Relaxed structures: Fddd TiSi2(111) on Fm-3m TiN(100)

4 cells of TiSi2(111) on 10 of TiN(100), with [01-1] along [011]; the film is strained by +1.7% and −2.1% in the plane and +0.4% along its normal. The learned potential PET-MAD placed the film on the substrate, for up to three pairs of terminations. DFT then relaxed up to 6 Å on each side of the interface, with the rest of the substrate held and the rest of the film rigid, and the same atoms of each slab alone.

The interface (60 N, 64 Si and 92 Ti atoms), relaxed in r2SCAN+rVV10:
216
Lattice="5.9858 0 0 0 14.9645 0 0 0 40.32" pbc="T T F"
N 0.001 0 6.963
N 2.994 0 6.963
N 0.001 2.993 6.963
N 2.994 2.993 6.963
N 0.001 5.985 6.963
N 2.994 5.985 6.963
N 0.001 8.978 6.963
N 2.994 8.978 6.963
N 0.001 11.971 6.963
N 2.994 11.971 6.963
Ti 1.496 1.494 7.146
Ti 4.489 1.494 7.146
Ti 1.496 4.487 7.146
Ti 4.489 4.487 7.146
Ti 1.496 7.48 7.146
Ti 4.489 7.48 7.146
Ti 1.496 10.473 7.146
Ti 4.489 10.473 7.146
Ti 1.496 13.466 7.146
Ti 4.489 13.466 7.146
N 1.496 1.495 9.126
N 4.489 1.495 9.126
Ti 2.991 2.991 9.147
Ti 5.984 2.991 9.147
N 1.496 4.488 9.126
N 4.489 4.488 9.126
Ti 2.991 5.984 9.147
Ti 5.984 5.984 9.147
N 1.496 7.48 9.126
N 4.489 7.48 9.126
Ti 2.991 8.977 9.147
Ti 5.984 8.977 9.147
N 1.496 10.473 9.126
N 4.489 10.473 9.126
Ti 2.991 11.969 9.147
Ti 5.984 11.969 9.147
N 1.496 13.466 9.126
N 4.489 13.466 9.126
Ti 2.991 14.962 9.147
Ti 5.984 14.962 9.147
Ti 1.494 1.496 11.227
Ti 4.487 1.496 11.227
Ti 1.494 4.489 11.227
Ti 4.487 4.489 11.227
Ti 1.494 7.482 11.227
Ti 4.487 7.482 11.227
Ti 1.494 10.475 11.227
Ti 4.487 10.475 11.227
Ti 1.494 13.468 11.227
Ti 4.487 13.468 11.227
N -0.001 -0.001 11.256
N 2.992 -0.001 11.256
N -0.001 2.992 11.256
N 2.992 2.992 11.256
N -0.001 5.984 11.256
N 2.992 5.984 11.256
N -0.001 8.977 11.256
N 2.992 8.977 11.256
N -0.001 11.97 11.256
N 2.992 11.97 11.256
N 1.494 1.487 13.321
N 4.484 1.489 13.323
N 1.492 4.482 13.335
N 4.484 4.481 13.347
N 1.49 7.475 13.344
N 4.483 7.476 13.337
N 1.489 10.465 13.335
N 4.482 10.466 13.34
N 1.491 13.46 13.338
N 4.483 13.456 13.328
Ti 2.991 2.988 13.362
Ti 5.982 2.983 13.363
Ti 2.986 5.98 13.369
Ti 5.98 5.98 13.375
Ti 2.986 8.969 13.382
Ti 5.978 8.97 13.371
Ti 2.983 11.961 13.368
Ti 5.979 11.959 13.372
Ti 2.991 14.955 13.363
Ti 5.983 14.952 13.36
Ti 1.494 1.481 15.418
Ti 4.48 1.48 15.423
Ti 4.468 13.449 15.44
N 5.971 14.951 15.446
N 2.989 2.976 15.472
N 5.985 2.97 15.457
Ti 1.494 4.466 15.453
Ti 4.497 4.472 15.477
N 2.989 5.962 15.478
N 5.98 5.964 15.478
Ti 1.483 7.453 15.465
Ti 4.482 7.453 15.45
N 2.979 8.962 15.477
N 5.969 8.961 15.493
Ti 1.476 10.47 15.451
Ti 4.468 10.48 15.459
N 2.969 11.96 15.487
N 5.967 11.959 15.483
Ti 1.48 13.449 15.458
N 2.982 14.948 15.473
Ti 3.032 0.036 17.538
Ti 5.939 0.005 17.477
N 1.503 1.473 17.527
Ti 0.033 2.882 17.52
Ti 2.93 2.923 17.531
N 1.489 4.454 17.547
Ti 2.963 5.95 17.541
Ti 5.966 5.987 17.523
N 4.47 7.449 17.546
Ti 2.982 8.94 17.492
N 1.471 10.449 17.52
Ti 5.967 11.935 17.525
N 4.466 13.444 17.508
N 4.48 1.46 17.551
N 4.515 4.474 17.572
N 1.501 7.471 17.582
Ti 5.967 8.974 17.551
N 4.455 10.462 17.589
Ti 2.96 11.981 17.552
N 1.454 13.464 17.594
Si 4.441 4.015 19.355
Si 1.357 7.198 19.459
Si 4.207 10.472 19.505
Si 1.182 13.857 19.486
Si 0.385 3.018 20.332
Si 3.386 14.279 20.32
Si 3.455 6.772 20.438
Si 0.453 10.545 20.384
Ti 5.468 0.666 20.554
Ti 2.374 4.531 20.579
Ti 5.414 8.273 20.629
Ti 2.481 11.941 20.693
Ti 2.403 9.032 21.314
Ti 2.351 1.522 21.431
Ti 5.387 5.299 21.408
Ti 5.378 12.758 21.368
Si 4.373 2.964 21.805
Si 1.436 6.723 21.94
Si 1.436 14.191 21.932
Si 4.444 10.459 21.973
Si 4.376 0.021 22.748
Si 1.393 3.749 22.763
Si 4.403 7.513 22.803
Si 1.386 11.247 22.809
Si 0.363 1.498 23.037
Si 3.374 5.249 23.036
Si 0.411 9 23.05
Si 3.385 12.742 23.06
Si 3.27 2.27 23.973
Si 0.279 6.012 24.012
Si 3.28 9.751 24.017
Si 0.28 13.491 24
Ti 5.331 3.697 24.277
Ti 2.352 7.437 24.31
Ti 5.347 11.177 24.326
Ti 2.347 14.929 24.304
Ti 5.258 0.752 25.228
Ti 2.265 4.493 25.228
Ti 5.258 8.234 25.228
Ti 2.265 11.975 25.228
Si 1.326 2.185 25.561
Si 4.319 5.926 25.561
Si 1.326 9.667 25.561
Si 4.319 13.408 25.561
Si 4.274 2.952 26.489
Si 1.281 6.693 26.489
Si 4.274 10.434 26.489
Si 1.281 14.176 26.489
Si 3.22 0.731 26.771
Si 0.227 4.472 26.771
Si 3.22 8.213 26.771
Si 0.227 11.954 26.771
Si 0.184 1.5 27.693
Si 3.177 5.242 27.693
Si 0.184 8.983 27.693
Si 3.177 12.724 27.693
Ti 2.234 2.936 28.029
Ti 5.227 6.677 28.029
Ti 2.234 10.418 28.029
Ti 5.227 14.159 28.029
Ti 5.154 3.714 28.931
Ti 2.162 7.455 28.931
Ti 5.154 11.197 28.931
Ti 2.162 14.938 28.931
Si 4.252 1.406 29.25
Si 1.259 5.147 29.25
Si 4.252 8.888 29.25
Si 1.259 12.629 29.25
Si 1.145 2.167 30.217
Si 4.138 5.908 30.217
Si 1.145 9.649 30.217
Si 4.138 13.39 30.217
Si 3.118 3.667 30.496
Si 0.125 7.408 30.496
Si 3.118 11.149 30.496
Si 0.125 14.89 30.496
Si 3.037 0.727 31.22
Si 0.045 4.468 31.22
Si 3.037 8.209 31.22
Si 0.045 11.95 31.22
Ti 5.113 2.126 31.85
Ti 2.12 5.867 31.85
Ti 5.113 9.608 31.85
Ti 2.12 13.349 31.85
Ti 2.027 2.882 32.636
Ti 5.02 6.623 32.636
Ti 2.027 10.364 32.636
Ti 5.02 14.105 32.636
Si 0.972 0.611 32.991
Si 3.965 4.352 32.991
Si 0.972 8.093 32.991
Si 3.965 11.834 32.991
Si 3.29 0.757 33.554
Si 0.297 4.498 33.554
Si 3.29 8.239 33.554
Si 0.297 11.98 33.554

The strained slab of Fddd TiSi2(111) alone (64 Si and 32 Ti atoms), relaxed in r2SCAN+rVV10:
96
Lattice="5.9858 0 0 0 14.9645 0 0 0 26.88" pbc="T T F"
Si 4.155 2.731 6.461
Si 1.162 6.472 6.461
Si 4.155 10.213 6.461
Si 1.162 13.954 6.461
Si 0.465 2.866 7.094
Si 3.458 6.608 7.094
Si 0.465 10.349 7.094
Si 3.458 14.09 7.094
Ti 5.422 0.582 7.416
Ti 2.429 4.323 7.416
Ti 5.422 8.064 7.416
Ti 2.429 11.805 7.416
Ti 2.33 1.339 8.178
Ti 5.323 5.08 8.178
Ti 2.33 8.821 8.178
Ti 5.323 12.562 8.178
Si 4.372 2.773 8.805
Si 1.379 6.514 8.805
Si 4.372 10.255 8.805
Si 1.379 13.996 8.805
Si 1.33 3.55 9.558
Si 4.323 7.291 9.558
Si 1.33 11.032 9.558
Si 4.323 14.773 9.558
Si 0.322 1.317 9.844
Si 3.315 5.058 9.844
Si 0.322 8.799 9.844
Si 3.315 12.54 9.844
Si 3.21 2.067 10.819
Si 0.217 5.808 10.819
Si 3.21 9.549 10.819
Si 0.217 13.29 10.819
Ti 5.296 3.493 11.118
Ti 2.303 7.234 11.118
Ti 5.296 10.975 11.118
Ti 2.303 14.716 11.118
Ti 5.203 0.552 12.039
Ti 2.21 4.293 12.039
Ti 5.203 8.034 12.039
Ti 2.21 11.775 12.039
Si 1.271 1.985 12.371
Si 4.264 5.726 12.371
Si 1.271 9.467 12.371
Si 4.264 13.209 12.371
Si 4.219 2.753 13.299
Si 1.226 6.494 13.299
Si 4.219 10.235 13.299
Si 1.226 13.976 13.299
Si 3.164 0.531 13.582
Si 0.172 4.272 13.582
Si 3.164 8.013 13.582
Si 0.172 11.755 13.582
Si 0.129 1.301 14.503
Si 3.122 5.042 14.503
Si 0.129 8.783 14.503
Si 3.122 12.524 14.503
Ti 2.179 2.736 14.839
Ti 5.172 6.477 14.839
Ti 2.179 10.218 14.839
Ti 5.172 13.96 14.839
Ti 5.099 3.515 15.741
Ti 2.106 7.256 15.741
Ti 5.099 10.997 15.741
Ti 2.106 14.738 15.741
Si 4.197 1.206 16.061
Si 1.204 4.947 16.061
Si 4.197 8.689 16.061
Si 1.204 12.43 16.061
Si 1.089 1.967 17.028
Si 4.082 5.708 17.028
Si 1.089 9.449 17.028
Si 4.082 13.191 17.028
Si 3.063 3.467 17.307
Si 0.07 7.208 17.307
Si 3.063 10.949 17.307
Si 0.07 14.69 17.307
Si 2.982 0.527 18.031
Si 5.975 4.268 18.031
Si 2.982 8.009 18.031
Si 5.975 11.751 18.031
Ti 5.058 1.926 18.661
Ti 2.065 5.667 18.661
Ti 5.058 9.408 18.661
Ti 2.065 13.149 18.661
Ti 1.972 2.682 19.446
Ti 4.965 6.423 19.446
Ti 1.972 10.164 19.446
Ti 4.965 13.905 19.446
Si 0.917 0.411 19.802
Si 3.91 4.152 19.802
Si 0.917 7.894 19.802
Si 3.91 11.635 19.802
Si 3.235 0.557 20.364
Si 0.242 4.298 20.364
Si 3.235 8.039 20.364
Si 0.242 11.78 20.364
